Relaxed surfaces of Pt7Sn3 (C2/m)

Miller indices refer to the conventional cell with roughly a = 15.6 Å, b = 4.0 Å, c = 5.6 Å, beta = 100.0°. A slab's termination, or an adsorbate's site, needn't be the most stable one. Unless it was free, the lattice is the bulk crystal's, which may come from another functional.

A (100) slab (14 Pt and 6 Sn atoms), relaxed in RPBE:
20
Lattice="4.0063 0 0 0 5.666 0 0 0 28.5614" pbc="T T F"
Sn 0 2.954 7.371
Pt 0 0.073 7.621
Pt 2.003 1.574 8.721
Pt 2.003 4.368 8.883
Pt 0 2.878 10.325
Sn 0 0.133 10.45
Pt 2.003 4.352 11.811
Pt 2.003 1.511 11.901
Sn 0 3.181 13.293
Pt 0 0.401 13.663
Pt 2.003 4.194 14.899
Sn 2.003 1.413 15.268
Pt 0 3.083 16.66
Pt 0 0.243 16.75
Sn 2.003 4.462 18.112
Pt 2.003 1.716 18.236
Pt 0 0.226 19.678
Pt 0 3.021 19.84
Pt 2.003 4.521 20.94
Sn 2.003 1.64 21.19

A (100) slab with O added as an adsorbate (1 O, 28 Pt and 12 Sn atoms), relaxed in RPBE with the first 20 atoms held:
41
Lattice="4.0063 5.666 0 -4.0063 5.666 0 0 0 28.5614" pbc="T T F"
Sn 0 2.954 6.121
Sn 0 8.62 6.121
Pt 0 0.073 6.371
Pt 0 5.739 6.371
Pt -2.003 7.24 7.471
Pt 2.003 7.24 7.471
Pt -2.003 4.368 7.633
Pt 2.003 4.368 7.633
Pt 0 2.878 9.075
Pt 0 8.544 9.075
Sn 0 0.133 9.2
Sn 0 5.799 9.2
Pt -2.003 4.352 10.561
Pt 2.003 4.352 10.561
Pt -2.003 7.177 10.651
Pt 2.003 7.177 10.651
Sn 0 3.181 12.043
Sn 0 8.847 12.043
Pt 0 0.401 12.413
Pt 0 6.067 12.413
Pt -2.003 4.195 13.641
Pt 2.003 4.201 13.649
Sn -2.003 7.077 14.041
Sn 2.003 7.084 14.013
Pt 0.018 3.089 15.405
Pt -0.018 8.755 15.405
Pt -0.04 0.255 15.522
Pt 0.04 5.921 15.522
Sn -2.003 4.487 16.801
Sn 2.003 4.447 16.891
Pt -2.003 7.277 17.002
Pt 2.003 7.476 16.997
Pt -0.145 0.261 18.47
Pt 0.135 3.052 18.542
Pt 0.146 5.927 18.47
Pt -0.134 8.719 18.542
Pt -2.003 4.479 19.539
Pt 2.004 4.547 20.014
Sn -2.003 7.148 19.973
Sn 2.004 7.4 19.987
O 2.003 3.038 21.328

A (100) slab with O added as an adsorbate (1 O, 28 Pt and 12 Sn atoms), relaxed in RPBE with the first 20 atoms held:
41
Lattice="4.0063 5.666 0 -4.0063 5.666 0 0 0 28.5614" pbc="T T F"
Sn 0 2.954 6.121
Sn 0 8.62 6.121
Pt 0 0.073 6.371
Pt 0 5.739 6.371
Pt -2.003 7.24 7.471
Pt 2.003 7.24 7.471
Pt -2.003 4.368 7.633
Pt 2.003 4.368 7.633
Pt 0 2.878 9.075
Pt 0 8.544 9.075
Sn 0 0.133 9.2
Sn 0 5.799 9.2
Pt -2.003 4.352 10.561
Pt 2.003 4.352 10.561
Pt -2.003 7.177 10.651
Pt 2.003 7.177 10.651
Sn 0 3.181 12.043
Sn 0 8.847 12.043
Pt 0 0.401 12.413
Pt 0 6.067 12.413
Pt -2.001 4.191 13.659
Pt 2.001 4.191 13.659
Sn -2.013 7.07 14.018
Sn 2.013 7.07 14.018
Pt 0 3.052 15.399
Pt 0 5.845 15.437
Pt 0 8.715 15.382
Pt 0 0.195 15.524
Pt -1.986 7.356 16.932
Pt 1.986 7.356 16.932
Sn -2.06 4.44 16.961
Sn 2.06 4.44 16.961
Pt 0 5.923 18.255
Pt 0 2.964 18.369
Pt 0 0.139 18.605
Pt 0 8.755 18.749
Sn -2.011 7.284 19.88
Sn 2.011 7.284 19.88
Pt -1.711 4.499 19.955
Pt 1.711 4.499 19.955
O 0 4.526 21.041

A (100) slab with O added as an adsorbate (1 O, 28 Pt and 12 Sn atoms), relaxed in RPBE with the first 20 atoms held:
41
Lattice="4.0063 5.666 0 -4.0063 5.666 0 0 0 28.5614" pbc="T T F"
Sn 0 2.954 6.121
Sn 0 8.62 6.121
Pt 0 0.073 6.371
Pt 0 5.739 6.371
Pt -2.003 7.24 7.471
Pt 2.003 7.24 7.471
Pt -2.003 4.368 7.633
Pt 2.003 4.368 7.633
Pt 0 2.878 9.075
Pt 0 8.544 9.075
Sn 0 0.133 9.2
Sn 0 5.799 9.2
Pt -2.003 4.352 10.561
Pt 2.003 4.352 10.561
Pt -2.003 7.177 10.651
Pt 2.003 7.177 10.651
Sn 0 3.181 12.043
Sn 0 8.847 12.043
Pt 0 0.401 12.413
Pt 0 6.067 12.413
Pt -1.994 4.215 13.634
Pt 2.001 4.205 13.64
Sn -2.007 7.074 14.038
Sn 2.001 7.073 14.021
Pt 0.014 8.71 15.346
Pt -0.01 3.05 15.375
Pt -0.002 0.202 15.526
Pt -0.012 5.868 15.523
Sn 1.972 4.464 16.817
Sn -1.987 4.462 16.901
Pt -2.006 7.403 16.989
Pt 1.97 7.356 16.954
Pt -0.016 0.26 18.362
Pt -0.002 8.802 18.441
Pt -0.035 3.009 18.495
Pt -0.18 6.053 18.59
Pt 1.891 4.593 19.586
Pt -1.92 4.329 19.809
Sn 1.945 7.306 19.951
Sn -1.984 7.557 20.089
O -3.177 5.874 20.492

A (100) slab with CO added as an adsorbate (1 C, 1 O, 28 Pt and 12 Sn atoms), relaxed in RPBE with the first 20 atoms held:
42
Lattice="4.0063 5.666 0 -4.0063 5.666 0 0 0 28.5614" pbc="T T F"
Sn 0 2.954 6.121
Sn 0 8.62 6.121
Pt 0 0.073 6.371
Pt 0 5.739 6.371
Pt -2.003 7.24 7.471
Pt 2.003 7.24 7.471
Pt -2.003 4.368 7.633
Pt 2.003 4.368 7.633
Pt 0 2.878 9.075
Pt 0 8.544 9.075
Sn 0 0.133 9.2
Sn 0 5.799 9.2
Pt -2.003 4.352 10.561
Pt 2.003 4.352 10.561
Pt -2.003 7.177 10.651
Pt 2.003 7.177 10.651
Sn 0 3.181 12.043
Sn 0 8.847 12.043
Pt 0 0.401 12.413
Pt 0 6.067 12.413
Pt -2.007 4.176 13.651
Pt 2.006 4.186 13.673
Sn -2.005 7.068 14.021
Sn 2.003 7.073 14.016
Pt 0.001 3.069 15.414
Pt -0.017 8.74 15.43
Pt -0.017 0.224 15.499
Pt 0.013 5.892 15.495
Sn -2 4.463 16.831
Sn 1.992 4.428 16.937
Pt -2.013 7.324 16.968
Pt 1.997 7.401 16.971
Pt -0.128 0.185 18.44
Pt 0.102 5.868 18.435
Pt 0.1 3.03 18.589
Pt -0.096 8.698 18.593
Pt -2.011 4.494 19.603
Sn -1.99 7.234 19.89
Sn 2.016 7.35 19.904
Pt 2.237 4.603 20.329
C 1.508 4.442 22.043
O 1.103 4.381 23.13

A (100) slab with CO added as an adsorbate (1 C, 1 O, 28 Pt and 12 Sn atoms), relaxed in RPBE with the first 20 atoms held:
42
Lattice="4.0063 5.666 0 -4.0063 5.666 0 0 0 28.5614" pbc="T T F"
Sn 0 2.954 6.121
Sn 0 8.62 6.121
Pt 0 0.073 6.371
Pt 0 5.739 6.371
Pt -2.003 7.24 7.471
Pt 2.003 7.24 7.471
Pt -2.003 4.368 7.633
Pt 2.003 4.368 7.633
Pt 0 2.878 9.075
Pt 0 8.544 9.075
Sn 0 0.133 9.2
Sn 0 5.799 9.2
Pt -2.003 4.352 10.561
Pt 2.003 4.352 10.561
Pt -2.003 7.177 10.651
Pt 2.003 7.177 10.651
Sn 0 3.181 12.043
Sn 0 8.847 12.043
Pt 0 0.401 12.413
Pt 0 6.067 12.413
Pt -2.006 4.181 13.67
Pt 2.006 4.181 13.67
Sn -1.994 7.063 14.022
Sn 1.994 7.063 14.022
Pt 0 3.062 15.4
Pt 0 8.727 15.418
Pt 0 0.216 15.481
Pt 0 5.897 15.561
Sn -1.959 4.448 16.893
Sn 1.958 4.448 16.893
Pt -2.021 7.37 17.002
Pt 2.021 7.37 17.002
Pt 0 0.242 18.331
Pt 0 8.669 18.43
Pt -0.001 5.831 18.619
Pt -0.001 3.102 18.755
Sn -2.002 7.294 19.914
Sn 2.001 7.294 19.914
Pt -2.286 4.494 19.999
Pt 2.285 4.494 19.998
C -0.001 10.161 21.133
O -0.002 10.153 22.326

A (100) slab (28 Pt and 12 Sn atoms), relaxed in RPBE with the first 20 atoms held:
40
Lattice="4.0063 5.666 0 -4.0063 5.666 0 0 0 28.5614" pbc="T T F"
Sn 0 2.954 6.121
Sn 0 8.62 6.121
Pt 0 0.073 6.371
Pt 0 5.739 6.371
Pt -2.003 7.24 7.471
Pt 2.003 7.24 7.471
Pt -2.003 4.368 7.633
Pt 2.003 4.368 7.633
Pt 0 2.878 9.075
Pt 0 8.544 9.075
Sn 0 0.133 9.2
Sn 0 5.799 9.2
Pt -2.003 4.352 10.561
Pt 2.003 4.352 10.561
Pt -2.003 7.177 10.651
Pt 2.003 7.177 10.651
Sn 0 3.181 12.043
Sn 0 8.847 12.043
Pt 0 0.401 12.413
Pt 0 6.067 12.413
Pt -2.002 4.191 13.656
Pt 2.004 4.192 13.656
Sn -2.002 7.083 14.025
Sn 2.005 7.082 14.026
Pt 0.001 3.096 15.425
Pt 0.002 8.763 15.427
Pt 0.004 0.26 15.51
Pt 0.002 5.926 15.51
Sn -2 4.473 16.876
Sn 2.005 4.473 16.874
Pt -2.001 7.394 17.009
Pt 2.006 7.392 17.008
Pt 0.003 0.231 18.448
Pt 0.002 5.898 18.449
Pt 0.003 3.028 18.622
Pt 0.003 8.694 18.619
Pt -2.002 4.532 19.718
Pt 2.006 4.534 19.719
Sn -2 7.313 19.954
Sn 2.006 7.312 19.953

A (100) slab (14 Pt and 6 Sn atoms), relaxed in r2SCAN:
20
Lattice="3.9416 0 0 0 5.5803 0 0 0 28.3749" pbc="T T F"
Sn 0 2.881 7.374
Pt 0 0.034 7.61
Pt 1.971 1.527 8.68
Pt 1.971 4.278 8.872
Pt 0 2.792 10.282
Sn 0 0.09 10.401
Pt 1.971 1.446 11.826
Pt 1.971 4.245 11.758
Sn 0 3.097 13.211
Pt 0 0.37 13.576
Pt 1.971 4.075 14.799
Sn 1.971 1.347 15.164
Pt 0 2.999 16.549
Pt 0 0.199 16.617
Sn 1.971 4.355 17.974
Pt 1.971 1.653 18.093
Pt 0 0.167 19.503
Pt 0 2.918 19.694
Pt 1.971 4.41 20.765
Sn 1.971 1.564 21.001

A (510) slab (35 Pt and 15 Sn atoms), relaxed in r2SCAN:
50
Lattice="5.5803 0 0 -1.3432 12.5055 0 0 0 24.2801" pbc="T T F"
Sn 0.379 1.814 7.059
Sn 1.546 9.463 7.158
Sn 4.119 4.658 7.258
Pt 2.885 7.04 7.344
Pt 0.376 11.882 7.321
Pt 1.276 4.435 7.411
Pt 0.115 7.05 7.383
Pt 4.283 9.508 7.383
Pt 3.105 12.065 7.41
Pt 3.096 2.012 7.477
Sn -1.05 11.192 9.518
Sn 1.491 6.283 9.615
Pt 1.214 1.242 9.737
Pt 2.909 3.813 9.687
Pt 4.283 6.31 9.689
Pt 0.22 8.758 9.722
Pt 2.946 8.796 9.728
Pt 0.096 3.816 9.84
Sn 4.105 1.38 9.859
Pt 1.733 11.348 9.93
Sn 4.433 8.074 11.946
Pt 2.785 5.628 11.953
Pt -0.186 10.635 12.022
Sn 1.447 3.188 12.14
Pt 4.237 3.188 12.14
Pt 0.021 5.647 12.102
Pt 2.873 0.728 12.178
Pt 0.109 0.747 12.328
Pt 1.736 8.246 12.258
Sn 2.698 10.807 12.335
Pt 2.798 2.559 14.44
Sn 4.369 4.995 14.421
Pt -0.182 7.533 14.35
Pt 1.68 5.133 14.543
Pt 4.191 0.065 14.591
Pt -0.015 2.562 14.594
Pt 1.331 10.123 14.558
Pt 4.185 10.084 14.553
Sn 1.403 0.092 14.666
Sn 2.6 7.689 14.762
Pt -0.202 4.363 16.803
Pt 1.618 1.94 16.87
Pt 4.025 6.816 16.87
Pt 2.848 9.372 16.897
Pt 1.436 11.83 16.897
Pt 4.246 11.841 16.936
Sn 4.355 1.717 17.022
Pt 1.175 6.998 16.959
Sn 0.005 9.418 17.122
Sn 2.515 4.561 17.221

A (001) slab (42 Pt and 18 Sn atoms), relaxed in r2SCAN:
60
Lattice="7.8833 0 0 1.9708 7.8158 0 0 0 30.7717" pbc="T T F"
Sn 7.812 0.088 7.37
Sn 3.941 2.955 7.835
Sn 7.856 4.27 7.884
Pt 2.455 5.164 8.035
Pt 5.388 5.133 8.071
Pt 1.528 2.204 8.386
Pt 6.36 2.153 8.368
Pt 4.045 7.249 8.741
Pt 7.83 6.781 8.897
Pt 4.004 1.034 9.671
Pt 7.835 0.713 10.136
Sn 5.878 5.429 10.624
Sn 2.008 5.734 10.591
Pt 5.99 2.686 11.011
Pt 1.849 2.623 11.053
Pt 4.197 7.401 11.451
Pt 7.571 7.456 11.541
Pt 3.855 4.412 12.032
Pt 7.963 4.544 12.003
Sn 3.923 1.577 12.427
Sn 7.862 1.383 12.682
Pt 2.011 6.168 13.442
Pt 5.88 6.135 13.49
Pt 5.967 3.131 13.749
Pt 1.919 3.116 13.819
Pt 1.984 0.272 14.142
Pt 5.927 0.225 14.212
Sn 7.896 4.768 14.717
Sn 3.931 4.668 14.758
Pt 3.972 1.879 15.275
Pt 7.853 1.957 15.497
Sn 1.981 6.984 16.014
Sn 5.9 6.884 16.055
Pt 1.958 3.564 16.629
Pt 5.898 3.611 16.56
Pt 2.022 0.72 16.952
Pt 5.858 0.705 17.023
Pt 3.901 5.484 17.329
Pt 7.916 5.517 17.282
Sn 3.963 2.453 18.089
Sn 7.901 2.259 18.345
Pt 2.057 7.24 18.74
Pt 5.833 7.108 18.769
Pt 6.225 4.195 19.231
Pt 1.715 4.251 19.321
Pt 2.093 1.213 19.719
Pt 5.835 1.15 19.761
Sn 7.918 6.223 20.148
Sn 3.904 5.917 20.181
Pt 3.99 3.123 20.636
Pt 7.821 2.802 21.101
Pt 5.965 4.871 21.875
Pt 1.867 4.402 22.031
Pt 2.414 1.632 22.386
Pt 5.465 1.683 22.404
Pt 3.458 6.488 22.737
Pt 8.408 6.518 22.701
Sn 7.884 0.881 22.936
Sn 5.94 7.382 22.888
Sn 4.013 3.748 23.402

A (310) slab (28 Pt and 12 Sn atoms), relaxed in r2SCAN:
40
Lattice="5.5803 0 0 -1.3432 9.7077 0 0 0 26.386" pbc="T T F"
Sn 0.157 1.923 7.309
Pt 2.975 1.98 7.804
Pt 0.204 9.312 7.895
Pt 2.973 9.321 7.99
Sn 1.541 6.974 8.322
Pt 4.358 7.017 8.543
Pt 0.121 4.648 8.935
Pt 2.91 4.683 8.912
Pt 1.225 2.248 9.9
Sn 4.161 2.579 10.052
Sn -1.098 9.446 10.225
Pt 3.072 0.079 10.621
Pt 2.911 7.222 10.937
Pt 0.196 7.217 11.008
Sn 1.506 4.789 11.336
Pt 4.313 4.885 11.544
Pt 2.852 2.506 12.35
Pt 0.127 2.557 12.498
Pt -0.184 9.662 12.825
Sn 4.067 0.233 13.071
Sn 4.407 7.179 13.315
Pt 1.735 7.458 13.561
Pt 2.767 4.856 13.888
Pt 0.042 4.906 14.036
Pt 4.161 2.527 14.842
Sn 1.387 2.623 15.05
Pt -0.017 0.19 15.449
Pt 2.698 0.195 15.378
Pt -0.179 7.334 15.765
Sn 2.648 7.674 16.161
Sn 4.313 4.834 16.334
Pt 1.669 5.164 16.486
Pt -0.016 2.729 17.475
Pt 2.773 2.764 17.451
Pt 4.117 0.396 17.843
Sn 1.352 0.439 18.064
Pt 4.158 7.799 18.396
Pt 1.347 7.808 18.491
Pt -0.081 5.432 18.582
Sn 2.737 5.489 19.077
